Relaxed structures: P-3m1 La2O2S(0001) on F-43m AlAs(111)A

4 cells of La2O2S(0001) on 4 of AlAs(111)A, with [2-1-10] along [10-1]; the film is strained by −0.9% and −0.9% in the plane and +0.8% along its normal. The learned potential PET-MAD placed the film on the substrate, for up to three pairs of terminations. DFT then relaxed up to 6 Å on each side of the interface, with the rest of the substrate held and the rest of the film rigid, and the same atoms of each slab alone.

The interface (28 Al, 28 As, 24 La, 24 O and 12 S atoms), relaxed in r2SCAN+rVV10:
116
Lattice="8.0146 0 0 4.0073 6.9409 0 0 0 56" pbc="T T F"
Al 8.012 4.636 6.934
As 4.006 2.316 7.698
As 8.014 2.434 7.931
As 6.105 5.73 7.934
As 9.919 5.732 7.933
Al 8.009 0.007 8.435
Al 4.006 0.179 8.821
Al 2.153 3.388 8.817
Al 5.858 3.384 8.817
As 0 0 11.013
As 4.008 0.005 11.245
As 2.009 3.467 11.243
As 6.006 3.466 11.243
Al 2.004 1.157 11.992
Al 6.011 1.157 11.992
Al 4.007 4.627 11.992
Al 8.015 4.627 11.992
As 2.004 1.157 14.446
As 6.011 1.157 14.446
As 4.007 4.627 14.446
As 8.015 4.627 14.446
Al 4.007 2.314 15.264
Al 8.015 2.314 15.264
Al 6.011 5.784 15.264
Al 10.018 5.784 15.264
As 4.007 2.314 17.718
As 8.015 2.314 17.718
As 6.011 5.784 17.718
As 10.018 5.784 17.718
Al 0 0 18.536
Al 4.007 0 18.536
Al 2.004 3.47 18.536
Al 6.011 3.47 18.536
As 0 0 20.99
As 4.007 0 20.99
As 2.004 3.47 20.99
As 6.011 3.47 20.99
Al 2.004 1.157 21.808
Al 6.011 1.157 21.808
Al 4.007 4.627 21.808
Al 8.015 4.627 21.808
As 1.995 1.149 24.259
As 6.029 1.151 24.258
As 4.014 4.642 24.259
As 8.022 4.63 24.276
Al 4.013 2.314 24.987
Al 8.021 2.317 25.112
Al 6.019 5.784 25.113
Al 10.027 5.787 25.116
As 4.013 2.312 27.444
As 8.021 2.112 27.546
As 5.844 5.882 27.546
As 10.223 5.897 27.55
Al 6.115 3.525 28.062
Al 9.932 3.532 28.061
Al 8.03 6.827 28.061
O 4.022 0.025 29.906
O 2.038 3.462 29.906
O 6.002 3.459 29.907
O 0.016 0.004 30.385
La 4.019 2.315 30.597
La 8.027 2.252 30.602
La 5.968 5.818 30.602
La 10.09 5.82 30.602
S 8.028 4.628 32.53
S 2.061 1.184 32.561
S 5.979 1.184 32.56
S 4.02 4.577 32.56
La 0.012 0 34.507
La 4.02 0 34.51
La 2.016 3.47 34.51
La 6.023 3.47 34.51
O 4.021 2.314 35.153
O 8.028 2.314 35.153
O 6.024 5.784 35.153
O 10.032 5.784 35.153
O 0.013 0 36.943
O 4.021 0 36.943
O 2.017 3.47 36.943
O 6.024 3.47 36.943
La 4.021 2.314 37.587
La 8.028 2.314 37.587
La 6.024 5.784 37.587
La 10.031 5.784 37.587
S 2.017 1.157 39.543
S 6.024 1.157 39.543
S 4.021 4.627 39.543
S 8.028 4.627 39.543
La 0.013 0 41.499
La 4.021 0 41.499
La 2.017 3.47 41.499
La 6.024 3.47 41.499
O 4.021 2.314 42.143
O 8.028 2.314 42.143
O 6.024 5.784 42.143
O 10.032 5.784 42.143
O 0.013 0 43.933
O 4.021 0 43.933
O 2.017 3.47 43.933
O 6.024 3.47 43.933
La 4.014 2.316 44.573
La 8.021 2.316 44.573
La 6.018 5.787 44.573
La 10.025 5.787 44.573
S 2.012 1.156 46.541
S 6.02 1.156 46.541
S 4.016 4.626 46.541
S 8.023 4.626 46.541
La 0.008 0.003 48.519
La 4.015 0.003 48.519
La 2.011 3.473 48.519
La 6.019 3.473 48.519
O 4.016 2.317 49.102
O 8.023 2.317 49.102
O 6.019 5.787 49.102
O 10.027 5.787 49.102

The strained slab of P-3m1 La2O2S(0001) alone (24 La, 24 O and 12 S atoms), relaxed in r2SCAN+rVV10:
60
Lattice="8.0146 0 0 4.0073 6.9409 0 0 0 33.6" pbc="T T F"
O 2.014 3.462 7.264
O 6.021 3.462 7.264
O 4.018 6.933 7.264
O 8.025 6.933 7.264
La 4.018 2.308 7.848
La 8.025 2.308 7.848
La 6.021 5.778 7.848
La 10.028 5.778 7.848
S 2.015 1.149 9.806
S 6.022 1.149 9.806
S 4.018 4.62 9.806
S 8.026 4.62 9.806
La 2.014 3.463 11.763
La 6.022 3.463 11.763
La 4.019 6.933 11.763
La 8.026 6.933 11.763
O 4.02 2.307 12.41
O 8.027 2.307 12.41
O 6.024 5.777 12.41
O 10.031 5.777 12.41
O 2.016 3.463 14.2
O 6.024 3.463 14.2
O 4.02 6.934 14.2
O 8.027 6.934 14.2
La 4.02 2.306 14.844
La 8.027 2.306 14.844
La 6.024 5.777 14.844
La 10.031 5.777 14.844
S 2.016 1.149 16.8
S 6.024 1.149 16.8
S 4.02 4.62 16.8
S 8.027 4.62 16.8
La 2.016 3.463 18.756
La 6.024 3.463 18.756
La 4.02 6.934 18.756
La 8.027 6.934 18.756
O 4.02 2.307 19.4
O 8.027 2.307 19.4
O 6.024 5.777 19.4
O 10.031 5.777 19.4
O 2.016 3.463 21.189
O 6.024 3.463 21.189
O 4.02 6.934 21.189
O 8.027 6.934 21.189
La 4.013 2.309 21.83
La 8.021 2.309 21.83
La 6.017 5.78 21.83
La 10.024 5.78 21.83
S 2.012 1.149 23.798
S 6.019 1.149 23.798
S 4.015 4.619 23.798
S 8.023 4.619 23.798
La 2.011 3.466 25.776
La 6.018 3.466 25.776
La 4.014 6.936 25.776
La 8.022 6.936 25.776
O 4.015 2.31 26.358
O 8.022 2.31 26.358
O 6.019 5.78 26.358
O 10.026 5.78 26.358
